Relaxed point defects in SbP2AsIn4 (I-4)

Each is one defect in a periodic cell, named by the atoms that it adds and removes. Nearby atoms may have rearranged, and its site needn't be the most stable one. Unless it was free, the lattice is the bulk crystal's, which may come from another functional.

One P vacancy (As6In24P11Sb6, charge +1), loosely relaxed in r2SCAN+rVV10:
47
Lattice="3.0482 -9.1446 -6.0713 3.0482 9.1446 -6.0713 9.1446 -3.0482 6.0713" pbc="T T T"
As 6.089 -3.043 -9.147
In 7.395 -1.225 -7.694
In 4.639 -4.663 -7.628
In 4.873 1.169 -7.648
Sb 3.131 2.909 -6.162
P 6.123 -6.028 -6.058
Sb 9.077 -2.924 -6.117
Sb 3.211 -2.922 -5.978
Sb 8.97 2.924 -6.023
In 13.579 -4.654 -4.564
In 4.688 4.594 -4.556
In 4.756 -7.528 -4.542
In 7.532 -4.582 -4.48
In 10.85 -1.441 -4.508
In 4.949 -1.179 -4.491
In 7.236 1.195 -4.508
P 6.045 3.019 -3.055
P 12.18 3.03 -3.053
P 6.101 -9.104 -3.038
As 3.092 -6.121 -3.047
As 9.157 -6.073 -3.003
P 12.223 -3.087 -3.032
P 6.117 -3.011 -3.024
As 9.12 -0.065 -3.034
As 3.054 0.042 -3.034
As 9.126 6.101 -3.032
In 10.623 -10.519 -1.59
In 4.501 -4.426 -1.583
In 1.582 -1.664 -1.602
In 10.602 1.616 -1.604
In 7.642 4.44 -1.605
In 7.673 -7.716 -1.531
In 10.638 -4.454 -1.52
In 7.693 -1.691 -1.501
In 4.479 1.68 -1.528
P 9.194 -9.105 -0.01
P 9.12 -3.113 0.042
P 3.026 -3.045 -0.021
Sb 0.025 0.022 -0.027
Sb 6.073 -0.001 0.021
P 9.116 3.026 -0.035
In 10.586 -7.651 1.574
In 7.663 -4.575 1.567
In 4.404 -1.611 1.578
In 10.523 -1.586 1.56
In 7.736 1.596 1.577
P 9.164 0.036 3.029

One P vacancy (As6In24P11Sb6, charge +3), relaxed in r2SCAN+rVV10:
47
Lattice="3.0482 -9.1446 -6.0713 3.0482 9.1446 -6.0713 9.1446 -3.0482 6.0713" pbc="T T T"
As 6.051 3.06 -9.121
As 6.08 -3.05 -9.043
In 7.618 -1.391 -7.709
In 4.683 1.369 -7.675
In 4.581 -4.721 -7.627
Sb 9.084 -3.075 -6.054
P 6.088 -0.087 -6.119
P 12.15 -0.002 -6.068
P 6.036 -6.071 -6.038
In 4.377 4.983 -4.853
In 7.834 1.091 -4.798
In 4.639 -7.545 -4.48
In 13.62 -4.617 -4.459
In 4.738 -1.533 -4.515
In 10.835 -1.507 -4.504
In 7.49 -4.705 -4.45
As 3.01 -0.034 -3.16
P 6.1 -9.087 -3.046
As 9.145 -6.073 -2.966
P 6.086 -3.092 -3.038
P 12.205 -3.062 -3.024
As 9.191 -0.092 -2.961
P 12.192 3.027 -3.041
In 4.443 -4.444 -1.611
In 7.651 -1.744 -1.565
In 1.557 -1.626 -1.62
In 10.644 1.645 -1.585
In 10.616 -10.462 -1.549
In 7.666 -7.729 -1.533
In 10.629 -4.409 -1.537
In 4.126 1.303 -1.274
In 8.091 4.801 -1.25
Sb 12.179 -6.103 0.004
Sb 6.067 -6.006 0.019
P 3.088 -2.957 -0.048
P 9.142 -3.05 0.008
Sb 12.191 -0.098 -0.014
Sb 6.174 0.024 -0.014
P 9.227 3.003 0.043
In 10.502 -7.692 1.542
In 7.806 -4.516 1.59
In 4.437 -1.514 1.578
In 10.446 -1.549 1.584
In 7.721 1.673 1.613
As 6.166 -2.961 2.967
P 9.114 0.046 3.024
Sb 9.131 -3.038 6.052

One P vacancy (As6In24P11Sb6, charge -1), relaxed in r2SCAN+rVV10:
47
Lattice="3.0482 -9.1446 -6.0713 3.0482 9.1446 -6.0713 9.1446 -3.0482 6.0713" pbc="T T T"
As 6.092 -3.075 -9.219
In 7.176 -1.038 -7.805
In 4.98 1.017 -7.801
In 4.642 -4.605 -7.626
Sb 8.953 -2.787 -6.212
Sb 3.233 2.763 -6.184
P 6.128 -5.992 -6.062
Sb 15.229 -3.029 -6.057
P 6.08 6.056 -6.079
Sb 3.298 -2.795 -5.958
Sb 8.903 2.801 -5.954
In 4.749 -7.482 -4.551
In 13.521 -4.692 -4.569
In 10.809 -1.404 -4.596
In 4.68 4.539 -4.563
In 7.543 -4.512 -4.501
In 7.138 1.049 -4.366
In 5.075 -1.088 -4.347
P 6.093 -9.117 -3.095
As 3.059 -6.08 -3.083
P 12.157 -3.053 -3.138
As 9.155 -6.044 -3.021
As 9.178 -0.072 -2.984
As 3.045 0.018 -2.955
P 6.078 3.04 -3.019
P 12.193 3.014 -3.012
As 9.128 6.101 -3.03
P 6.12 -3.057 -2.946
In 10.634 -10.511 -1.594
In 7.632 -7.704 -1.58
In 7.594 4.508 -1.558
In 4.522 -4.5 -1.538
In 10.67 -4.424 -1.537
In 1.574 -1.654 -1.541
In 7.754 -1.73 -1.484
In 10.678 1.534 -1.541
In 4.482 1.713 -1.52
P 9.207 -9.043 -0.05
P 9.104 3.004 -0.074
Sb 6.094 -0.013 -0.006
P 9.126 -3.163 0.098
In 10.644 -7.568 1.523
In 7.627 -4.653 1.589
In 4.414 -1.606 1.55
In 10.563 -1.617 1.586
In 7.726 1.591 1.574
P 9.184 0.044 3.028

One P vacancy (As6In24P11Sb6, charge -3), relaxed in r2SCAN+rVV10:
47
Lattice="3.0482 -9.1446 -6.0713 3.0482 9.1446 -6.0713 9.1446 -3.0482 6.0713" pbc="T T T"
Sb 6.073 0.01 -12.093
As 6.2 -2.949 -9.027
As 6.038 2.934 -8.971
In 4.635 -4.582 -7.626
In 7.379 -0.77 -7.474
In 4.83 0.781 -7.457
Sb 9.022 -2.908 -6.255
P 6.094 -6.044 -6.09
Sb 3.205 2.889 -6.127
P 6.102 6.058 -6.065
Sb 9.037 2.979 -5.99
Sb 3.136 -2.956 -5.915
In 4.882 -0.921 -4.701
In 7.299 0.934 -4.734
In 10.777 -1.52 -4.558
In 4.71 -7.477 -4.484
In 13.581 -4.726 -4.477
In 7.479 -4.513 -4.55
In 4.686 4.594 -4.456
P 6.167 -9.085 -3.092
As 9.124 -6.028 -3.066
P 12.154 -3.111 -3.089
P 6.024 -2.943 -3.124
P 6.161 2.918 -3.141
As 2.979 0.015 -2.999
As 9.195 -0.041 -3.042
P 12.206 3.02 -3.011
As 9.154 6.085 -3.027
In 10.608 -10.518 -1.554
In 7.673 -7.668 -1.564
In 4.548 -4.446 -1.617
In 7.708 -1.713 -1.613
In 4.489 1.692 -1.601
In 7.617 4.396 -1.618
In 10.642 -4.482 -1.529
In 1.574 -1.653 -1.515
In 10.666 1.554 -1.545
P 9.144 -9.112 -0.002
P 9.149 -3.064 0.021
Sb 6.105 -0.015 -0.048
P 9.148 3.011 -0.034
In 4.45 -1.595 1.547
In 10.602 -7.73 1.616
In 7.741 -4.562 1.556
In 10.533 -1.535 1.581
In 7.709 1.606 1.554
P 9.132 0.07 3.052

One P vacancy (As6In24P11Sb6, charge -2, atomic moments summing to 0.6 μB), relaxed in r2SCAN+rVV10:
47
Lattice="3.0482 -9.1446 -6.0713 3.0482 9.1446 -6.0713 9.1446 -3.0482 6.0713" pbc="T T T"
Sb 6.082 0.016 -12.113
As 6.118 -3.038 -9.152
As 6.094 3.048 -9.104
In 7.203 -0.972 -7.692
In 4.962 0.991 -7.72
In 4.63 -4.608 -7.621
Sb 8.963 -2.833 -6.213
Sb 3.239 2.81 -6.16
P 6.118 -6.022 -6.078
P 6.094 6.058 -6.063
Sb 3.217 -2.867 -5.949
Sb 8.986 2.879 -5.949
In 10.78 -1.44 -4.568
In 7.163 1.024 -4.566
In 4.738 -7.482 -4.525
In 13.537 -4.695 -4.533
In 7.517 -4.532 -4.509
In 5.026 -1.084 -4.484
In 4.694 4.561 -4.513
P 6.103 -9.109 -3.073
P 12.159 -3.059 -3.114
P 6.118 2.99 -3.062
As 9.151 -6.043 -3.032
P 6.09 -3.035 -2.997
As 3.034 -0.007 -2.979
As 9.158 -0.036 -3.021
P 12.195 3.021 -3.005
As 9.136 6.097 -3.024
In 10.622 -10.515 -1.577
In 7.644 -7.69 -1.57
In 4.489 1.695 -1.559
In 7.598 4.468 -1.578
In 4.549 -4.485 -1.541
In 10.661 -4.434 -1.536
In 1.58 -1.657 -1.527
In 7.74 -1.715 -1.539
In 10.666 1.539 -1.549
P 9.118 3.009 -0.054
P 9.171 -9.081 -0.03
Sb 6.097 -0.016 -0.014
P 9.148 -3.105 0.065
In 10.605 -7.621 1.544
In 7.687 -4.598 1.572
In 4.421 -1.594 1.563
In 10.573 -1.592 1.591
In 7.725 1.594 1.571
P 9.169 0.044 3.036

One P vacancy (As6In24P11Sb6, charge -4, atomic moments summing to 0.5 μB), relaxed in r2SCAN+rVV10:
47
Lattice="3.0482 -9.1446 -6.0713 3.0482 9.1446 -6.0713 9.1446 -3.0482 6.0713" pbc="T T T"
Sb 6.091 -0.003 -12.092
As 6.178 -2.97 -9.023
As 6.043 2.947 -8.964
In 4.62 -4.604 -7.618
In 7.306 -0.876 -7.408
In 4.875 0.868 -7.32
Sb 9.051 -2.945 -6.214
Sb 3.142 2.994 -6.166
P 6.081 -6.074 -6.081
P 12.187 0.001 -6.061
P 6.12 6.066 -6.068
Sb 9.071 2.963 -5.953
Sb 3.107 -2.975 -5.925
In 4.969 -1.015 -4.771
In 7.173 1.002 -4.818
In 13.574 -4.701 -4.45
In 7.485 -4.551 -4.54
In 10.778 -1.531 -4.514
In 4.67 4.612 -4.47
In 4.713 -7.504 -4.443
As 9.129 -6.058 -3.051
P 6.034 -2.992 -3.108
As 3.031 -0.012 -3.068
As 9.138 0.019 -3.119
P 6.146 2.954 -3.136
P 6.14 -9.137 -3.042
P 12.207 -3.063 -3.034
P 12.207 3.039 -3.016
In 7.728 -1.697 -1.661
In 4.576 -4.479 -1.585
In 10.658 -4.471 -1.551
In 10.589 1.608 -1.576
In 4.48 1.69 -1.624
In 7.608 4.423 -1.611
In 10.608 -10.536 -1.55
In 7.665 -7.7 -1.55
In 1.607 -1.64 -1.543
Sb 6.116 -0.012 -0.074
P 9.176 -3.029 -0.009
P 9.125 3.052 -0.015
In 7.78 -4.538 1.523
In 4.459 -1.573 1.546
In 10.593 -7.738 1.617
In 10.572 -1.515 1.561
In 7.714 1.598 1.551
As 6.117 -3.062 3.025
P 9.132 0.046 3.048

One interstitial In atom (As6In25P12Sb6, charge +1), relaxed in r2SCAN+rVV10:
49
Lattice="3.0482 -9.1446 -6.0713 3.0482 9.1446 -6.0713 9.1446 -3.0482 6.0713" pbc="T T T"
Sb 6.113 -0.032 -12.082
As 6.093 -3.048 -9.086
In 7.532 -1.355 -7.65
In 4.64 1.409 -7.653
In 4.751 -4.724 -7.567
Sb 9.142 -3.014 -6.082
P 6.083 0.023 -6.073
Sb 9.134 3.048 -6.077
Sb 3.05 3.053 -6.07
P 6.219 -6.121 -6.04
In 9.163 -6.078 -6.032
P 6.048 6.085 -6.026
In 4.659 -1.475 -4.603
In 4.738 -7.535 -4.497
In 13.563 -4.672 -4.49
In 10.818 -1.439 -4.508
In 7.469 1.476 -4.491
In 4.694 4.615 -4.447
In 7.322 -4.429 -4.312
As 2.895 -0.18 -3.17
As 9.148 -6.095 -3.063
P 12.213 -3.03 -3.062
As 9.142 0.001 -3.056
P 6.101 -9.131 -3.021
As 3.06 -6.087 -3.046
P 12.144 3.023 -3.034
P 6.116 3.059 -2.966
P 5.93 -2.896 -2.907
In 4.341 1.442 -1.776
In 7.903 4.675 -1.756
In 7.693 -7.744 -1.56
In 10.654 -4.446 -1.625
In 7.707 -1.624 -1.568
In 10.661 -10.546 -1.486
In 4.441 -4.444 -1.508
In 1.512 -1.724 -1.533
In 10.56 1.648 -1.548
Sb 12.172 -6.163 -0.052
P 9.159 -3.083 -0.093
P 9.157 -9.136 -0.009
Sb 6.109 0.016 -0.001
P 9.08 3.043 0.006
In 7.813 -4.533 1.495
In 10.525 -1.642 1.483
In 4.39 -1.541 1.533
In 10.523 -7.687 1.59
In 7.937 1.388 1.769
As 6.269 -2.873 2.857
P 9.336 -0.144 3.171

One interstitial In atom (As6In25P12Sb6, charge +3), relaxed in r2SCAN+rVV10:
49
Lattice="3.0482 -9.1446 -6.0713 3.0482 9.1446 -6.0713 9.1446 -3.0482 6.0713" pbc="T T T"
As 6.112 -3.054 -9.07
In 4.785 1.281 -7.786
In 7.674 -1.31 -7.534
In 4.634 -4.718 -7.421
P 6.08 -0.014 -6.061
Sb 9.128 3.049 -6.068
P 6.14 -6.133 -6.011
Sb 9.148 -3.105 -6.048
In 4.703 -7.537 -4.464
In 7.462 -4.634 -4.454
In 13.581 -4.433 -4.537
In 4.723 -1.476 -4.48
In 10.773 -1.422 -4.54
In 7.473 1.471 -4.524
In 4.818 4.617 -4.52
As 9.099 -0.017 -3.075
P 6.099 -9.139 -3.045
As 9.099 -6.053 -2.96
As 3.056 -6.049 -3.039
P 6.098 -3.041 -3.021
P 12.138 -2.993 -3.033
As 3.094 -0.019 -3.01
P 6.091 3.004 -3.018
In 10.573 1.675 -1.737
In 7.652 4.494 -1.663
In 7.652 -7.747 -1.551
In 10.627 -4.437 -1.555
In 1.605 -1.679 -1.59
In 7.703 -1.674 -1.578
In 10.518 -10.574 -1.52
In 4.528 -4.42 -1.547
In 4.502 1.65 -1.537
Sb 12.241 -0.056 -0.106
Sb 0.072 0.05 -0.056
P 9.125 -9.124 -0.012
P 9.142 -3.065 -0.03
P 3.056 -3.031 -0.013
Sb 6.075 -0.059 -0.037
P 9.134 3.057 0.021
Sb 12.163 -6.066 0.053
In 7.768 -4.524 1.523
In 10.654 1.536 1.519
In 10.508 -7.699 1.567
In 10.563 -1.74 1.57
In 4.42 -1.594 1.579
In 7.517 1.61 1.581
P 9.159 -6.071 3.005
As 6.126 -3.052 2.986
P 9.178 -0.001 3.036

One interstitial In atom (As6In25P12Sb6, charge -1), relaxed in r2SCAN+rVV10:
49
Lattice="3.0482 -9.1446 -6.0713 3.0482 9.1446 -6.0713 9.1446 -3.0482 6.0713" pbc="T T T"
As 6.117 -3.113 -9.126
P 9.106 -0.036 -9.128
As 6.079 3.017 -9.104
In 7.556 -1.459 -7.67
In 4.66 -4.762 -7.611
In 4.608 1.378 -7.628
Sb 9.193 -3.087 -6.117
P 6.08 -0.051 -6.114
P 6.1 -6.131 -6.037
P 12.153 -0.053 -6.003
Sb 9.043 3.057 -5.979
Sb 3.135 9.063 -6.011
In 4.682 4.624 -4.561
In 4.706 -7.553 -4.462
In 13.581 -4.677 -4.537
In 7.48 -4.606 -4.549
In 4.687 -1.482 -4.527
In 10.779 -1.496 -4.456
In 7.39 1.401 -4.476
In 11.626 -6.698 -3.712
In 9.521 -8.776 -3.406
P 6.069 -3.069 -3.082
As 9.089 -0.052 -3.066
As 3.019 -0.027 -3.106
P 5.988 3.014 -3.085
P 12.199 -3.056 -3.036
As 8.948 -5.983 -2.9
In 10.548 1.669 -1.677
In 7.661 4.378 -1.693
In 4.507 -4.468 -1.612
In 1.575 -1.69 -1.649
In 7.644 -1.712 -1.6
In 4.417 1.633 -1.605
In 10.582 -4.397 -1.534
In 10.567 -10.725 -1.432
In 7.537 -7.788 -1.429
P 9.14 3.056 -0.167
P 3.014 -3.089 -0.086
Sb 12.137 0.029 -0.068
Sb 6.217 0.138 -0.136
Sb 12.168 -6.13 -0.012
P 9.108 -3.033 0.009
In 4.424 -1.538 1.35
In 10.531 -1.582 1.533
In 10.528 -7.721 1.567
In 7.735 -4.491 1.572
P 9.134 -6.113 2.968
As 6.024 -3.046 2.96
P 9.199 -0.186 3.147

One interstitial In atom (As6In25P12Sb6, charge -3), relaxed in r2SCAN+rVV10:
49
Lattice="3.0482 -9.1446 -6.0713 3.0482 9.1446 -6.0713 9.1446 -3.0482 6.0713" pbc="T T T"
Sb 6.095 0.012 -12
As 6.046 -3.088 -9.064
P 9.043 0.091 -9.057
As 6.084 3.029 -9.055
In 4.575 1.333 -7.67
In 7.536 -1.455 -7.582
In 4.69 -4.76 -7.535
Sb 9.814 -2.871 -6.936
In 9.325 -5.665 -6.217
P 6.014 -0.071 -6.08
P 6.278 -5.894 -5.962
P 12.196 0.061 -5.956
Sb 9.181 3.111 -5.97
P 6.02 6.094 -5.935
In 10.711 -1.567 -4.622
In 7.418 1.424 -4.557
In 4.811 -7.376 -4.501
In 13.526 -4.739 -4.498
In 4.573 -1.469 -4.48
In 4.662 4.59 -4.396
In 8.077 -3.725 -4.204
As 9.071 -6.185 -3.088
P 12.157 -3.094 -3.097
As 9.052 -0.123 -3.112
P 5.85 -3.011 -2.958
As 2.85 -0.12 -3.05
P 5.954 2.909 -2.987
P 12.171 3.001 -3.022
In 8.548 3.675 -2.516
In 10.525 -4.493 -1.696
In 7.503 -1.639 -1.566
In 4.227 1.552 -1.563
In 10.511 1.563 -1.625
In 7.67 -7.745 -1.508
In 1.465 -1.736 -1.463
In 10.588 -10.519 -1.417
In 4.414 -4.447 -1.444
P 9.12 -3.039 -0.158
Sb 12.146 -6.098 -0.057
Sb 12.168 -0.027 0.004
Sb 6.046 0.082 0.06
P 9.068 2.862 0.13
In 10.467 -1.648 1.511
In 10.583 -7.654 1.637
In 7.861 -4.317 1.643
In 4.36 -1.481 1.64
In 7.838 1.414 1.853
As 6.082 -2.867 3.072
P 9.243 -0.157 3.187

One interstitial In atom (As6In25P12Sb6, charge +2, atomic moments summing to 0.6 μB), relaxed in r2SCAN+rVV10:
49
Lattice="3.0482 -9.1446 -6.0713 3.0482 9.1446 -6.0713 9.1446 -3.0482 6.0713" pbc="T T T"
Sb 6.113 -0.024 -12.101
As 6.083 -3.05 -9.104
P 9.137 0.004 -9.081
In 7.512 -1.373 -7.659
In 4.652 1.414 -7.651
In 4.736 -4.705 -7.576
Sb 9.137 -3.036 -6.076
P 6.091 0.018 -6.076
Sb 3.06 3.06 -6.075
P 6.204 -6.119 -6.036
In 9.164 -6.082 -6.029
P 6.065 6.085 -6.035
In 4.675 -1.477 -4.606
In 4.727 -7.55 -4.482
In 13.561 -4.651 -4.492
In 10.835 -1.455 -4.504
In 7.485 1.462 -4.501
In 4.693 4.629 -4.459
In 7.317 -4.452 -4.313
As 2.92 -0.169 -3.153
As 9.152 -6.096 -3.068
As 9.152 -0.008 -3.071
As 3.062 -6.083 -3.049
P 12.217 -3.029 -3.049
P 12.149 3.024 -3.029
P 6.114 3.053 -2.983
P 5.958 -2.908 -2.913
In 4.34 1.475 -1.775
In 7.89 4.646 -1.765
In 7.678 -7.754 -1.561
In 10.651 -4.427 -1.613
In 7.727 -1.616 -1.573
In 10.566 1.637 -1.563
In 10.643 -10.538 -1.484
In 4.451 -4.452 -1.516
In 1.52 -1.727 -1.528
P 9.153 -3.072 -0.069
P 9.144 -9.134 -0.008
Sb 12.16 -6.155 -0.037
Sb 6.091 -6.092 -0.004
Sb 6.114 0.024 0.014
P 9.08 3.045 0
In 7.812 -4.542 1.507
In 10.54 -1.628 1.486
In 4.369 -1.541 1.547
In 10.514 -7.695 1.596
In 7.951 1.414 1.763
As 6.245 -2.884 2.868
P 9.312 -0.132 3.163

One interstitial Sb atom (As6In24P12Sb7, charge +1), relaxed in r2SCAN+rVV10:
49
Lattice="3.0482 -9.1446 -6.0713 3.0482 9.1446 -6.0713 9.1446 -3.0482 6.0713" pbc="T T T"
As 6.093 2.967 -9.179
As 5.944 -2.93 -9.036
In 4.477 1.326 -7.909
In 7.732 -1.393 -7.825
In 4.611 -4.741 -7.619
Sb 9.08 -3.165 -6.189
P 6.104 -6.125 -6.118
Sb 3.076 3.016 -6.005
Sb 6.109 -0.069 -5.937
P 5.51 2.356 -5.253
In 10.75 -1.539 -4.666
In 4.726 -7.59 -4.577
In 13.509 -4.652 -4.605
In 7.441 -4.682 -4.492
In 4.559 4.926 -4.441
In 4.592 -1.715 -4.274
In 7.983 1.357 -4.252
P 6.211 -9.125 -3.164
P 12.053 -3.143 -3.185
P 6.008 2.944 -3.167
As 9.188 -6.115 -3.107
As 3.008 -0.046 -3.022
P 6.031 -3.275 -2.883
As 9.377 -0.235 -2.83
In 7.699 4.411 -1.712
In 10.633 -10.565 -1.604
In 7.785 -7.784 -1.646
In 10.583 -4.477 -1.576
In 1.587 -1.686 -1.561
In 4.476 1.595 -1.59
In 10.712 1.683 -1.565
In 7.633 -1.794 -1.546
In 4.373 -4.713 -1.366
P 9.153 -9.209 -0.054
Sb 6.154 0.003 -0.067
P 9.127 3.004 -0.115
Sb 6.264 -6.179 0.023
Sb 12.156 -6.142 -0.01
P 9.182 -3.074 0.002
P 3.054 -3.037 0.012
Sb 12.184 6.059 -0.023
In 10.527 -7.756 1.525
In 4.539 -1.603 1.485
In 7.796 1.573 1.517
In 7.839 -4.524 1.564
In 10.527 -1.622 1.584
P 9.205 -6.138 3.006
As 6.149 -3.067 2.976
P 9.154 -0.007 3.007

One interstitial Sb atom (As6In24P12Sb7, charge +3), relaxed in r2SCAN+rVV10:
49
Lattice="3.0482 -9.1446 -6.0713 3.0482 9.1446 -6.0713 9.1446 -3.0482 6.0713" pbc="T T T"
Sb 6.115 -0.03 -12.077
As 6.072 -3.051 -9.117
P 9.127 -0.019 -9.072
In 7.47 -1.367 -7.667
In 4.67 1.435 -7.658
In 4.766 -4.7 -7.574
Sb 9.139 -3.01 -6.084
P 6.086 0.033 -6.065
Sb 3.07 3.074 -6.072
P 6.269 -6.111 -6.023
Sb 9.143 -6.084 -6.012
P 6.065 6.073 -6.022
In 4.645 -1.464 -4.629
In 4.752 -7.557 -4.474
In 13.535 -4.648 -4.488
In 10.86 -1.447 -4.501
In 7.506 1.457 -4.497
In 4.702 4.624 -4.434
In 7.275 -4.358 -4.289
As 2.873 -0.206 -3.171
As 3.074 -6.075 -3.07
As 9.123 -6.09 -3.109
As 9.163 -0.012 -3.078
P 12.23 -3.013 -3.044
P 12.138 3.023 -3.017
P 5.914 -2.855 -2.886
P 6.143 3.055 -2.933
In 4.316 1.41 -1.826
In 7.929 4.71 -1.797
In 7.649 -7.773 -1.562
In 10.667 -4.43 -1.642
In 7.75 -1.616 -1.584
In 10.549 1.633 -1.562
In 10.662 -10.541 -1.462
In 4.437 -4.453 -1.517
In 1.5 -1.747 -1.498
Sb 12.149 -6.176 -0.051
P 9.158 -3.092 -0.094
P 9.147 -9.126 -0.021
Sb 6.092 -6.079 -0.01
Sb 6.111 0.01 0.016
P 9.019 3.033 0.014
In 7.829 -4.547 1.5
In 10.546 -1.637 1.451
In 10.5 -7.694 1.602
In 4.361 -1.552 1.555
In 7.978 1.344 1.799
As 6.292 -2.852 2.842
P 9.356 -0.167 3.186

One interstitial Sb atom (As6In24P12Sb7, charge -1), loosely relaxed in r2SCAN+rVV10:
49
Lattice="3.0482 -9.1446 -6.0713 3.0482 9.1446 -6.0713 9.1446 -3.0482 6.0713" pbc="T T T"
As 5.986 -3.364 -9.418
In 4.47 1.383 -8.195
In 7.54 -1.838 -8.053
In 4.64 -4.785 -7.652
Sb 6.796 0.545 -7.044
Sb 3.23 -2.862 -6.214
P 6.088 -6.136 -6.05
Sb 3.204 2.794 -6.115
P 6.116 6.06 -6.074
Sb 9.044 -2.975 -6.047
Sb 15.147 -3.036 -5.971
Sb 9.036 2.901 -5.919
P 5.455 0.615 -4.955
In 10.704 -1.252 -4.677
In 4.845 4.432 -4.612
In 4.681 -7.55 -4.465
In 7.53 -4.722 -4.496
In 13.485 -4.703 -4.515
In 4.752 -1.61 -4.21
In 7.527 1.509 -3.899
As 2.973 -5.895 -3.264
P 11.92 -3.078 -3.33
P 6.142 -9.236 -3.17
As 9.158 -6.174 -3.021
P 12.193 3.069 -3.011
P 6.172 -3.246 -2.904
As 2.957 -0.102 -2.859
As 9.299 -0.053 -2.845
P 6.096 3.263 -2.742
In 10.604 -10.519 -1.565
In 7.581 -7.786 -1.596
In 10.563 -4.402 -1.619
In 4.478 1.645 -1.568
In 4.46 -4.584 -1.51
In 7.765 -1.762 -1.542
In 1.476 -1.677 -1.415
In 10.804 1.597 -1.424
In 7.744 4.601 -1.384
P 9.193 -9.016 -0.061
Sb 6.165 -0.021 -0.1
P 9.153 2.977 -0.049
P 9.158 -3.128 0.073
In 10.59 -7.392 1.386
In 4.531 -1.599 1.467
In 7.688 -4.562 1.591
In 10.599 -1.688 1.612
In 7.775 1.534 1.552
As 6.105 -3.02 3.05
P 9.167 -0.063 3.009

One interstitial Sb atom (As6In24P12Sb7, charge -3), loosely relaxed in r2SCAN+rVV10:
49
Lattice="3.0482 -9.1446 -6.0713 3.0482 9.1446 -6.0713 9.1446 -3.0482 6.0713" pbc="T T T"
As 6.106 -3.025 -9.06
As 6.046 3.079 -9.008
In 4.514 -4.878 -7.957
In 7.749 -1.465 -7.564
In 4.684 1.405 -7.517
P 5.489 -6.879 -6.876
Sb 7.455 -5.131 -6.51
Sb 3.24 -3.234 -6.104
P 6.233 -0.023 -6.075
Sb 3.05 3.066 -5.987
P 6.047 6.144 -6.007
Sb 3.185 -8.979 -5.87
Sb 9.282 -2.923 -5.781
In 4.894 -1.621 -4.626
In 7.67 1.479 -4.58
In 13.679 -4.6 -4.534
In 11.039 -1.388 -4.392
In 4.731 4.649 -4.411
In 5.096 -7.155 -4.303
In 7.025 -5.15 -3.818
As 3.059 -0.248 -3.317
P 6.26 3.017 -3.159
P 6.18 -9.187 -3.037
As 9.25 0.02 -3.009
P 12.317 -3.065 -2.946
P 6.106 -2.969 -2.862
As 9.299 -6.122 -2.836
In 4.552 1.453 -1.965
In 10.7 -10.596 -1.545
In 7.827 -7.892 -1.548
In 10.8 -4.489 -1.451
In 4.432 -4.369 -1.492
In 7.781 -1.622 -1.508
In 1.57 -1.526 -1.503
In 10.628 1.703 -1.514
In 7.616 4.539 -1.471
Sb 6.205 -6.092 -0.15
Sb 6.038 0.013 -0.107
P 9.223 -3.094 -0.015
P 9.156 3.121 -0.012
P 9.329 -9.132 0.071
In 7.589 1.715 1.42
In 7.766 -4.509 1.548
In 4.5 -1.598 1.581
In 10.501 -1.603 1.594
In 10.597 -7.609 1.658
P 8.884 -0.029 2.779
As 6.139 -3.076 3.045
P 9.166 -6.031 3.079

One interstitial Sb atom (As6In24P12Sb7, charge +2, atomic moments summing to 0.5 μB), loosely relaxed in r2SCAN+rVV10:
49
Lattice="3.0482 -9.1446 -6.0713 3.0482 9.1446 -6.0713 9.1446 -3.0482 6.0713" pbc="T T T"
As 5.896 -2.918 -9.009
In 4.481 1.311 -7.972
In 7.715 -1.385 -7.832
In 4.589 -4.765 -7.608
Sb 9.066 -3.161 -6.191
P 6.109 -6.133 -6.128
P 6.098 6.09 -6.057
Sb 3.134 2.969 -6.001
Sb 6.104 -0.012 -5.923
P 5.662 2.507 -5.369
In 10.777 -1.559 -4.684
In 4.723 -7.594 -4.583
In 13.491 -4.659 -4.625
In 7.443 -4.697 -4.5
In 4.523 4.98 -4.416
In 4.572 -1.684 -4.277
In 8.028 1.316 -4.192
P 6.198 -9.121 -3.158
P 12.035 -3.177 -3.18
P 6.004 2.968 -3.206
As 3.065 -6.162 -3.102
As 9.163 -6.125 -3.089
As 2.982 -0.067 -2.992
P 6.052 -3.239 -2.919
As 9.427 -0.287 -2.789
In 7.722 4.444 -1.708
In 10.64 -10.558 -1.617
In 7.761 -7.795 -1.621
In 10.565 -4.502 -1.563
In 4.468 1.587 -1.616
In 7.639 -1.809 -1.519
In 1.561 -1.698 -1.529
In 10.725 1.673 -1.546
In 4.422 -4.648 -1.417
P 9.166 -9.206 -0.054
Sb 6.139 0.001 -0.085
P 9.107 2.979 -0.116
Sb 6.231 -6.177 0.036
Sb 12.16 -6.145 -0.003
P 9.174 -3.103 0.018
Sb 12.167 6.065 -0.017
In 10.53 -7.757 1.533
In 4.515 -1.592 1.482
In 7.762 1.561 1.529
In 7.827 -4.546 1.589
In 10.531 -1.656 1.591
P 9.206 -6.153 3.023
As 6.146 -3.05 2.96
P 9.16 -0.011 2.986
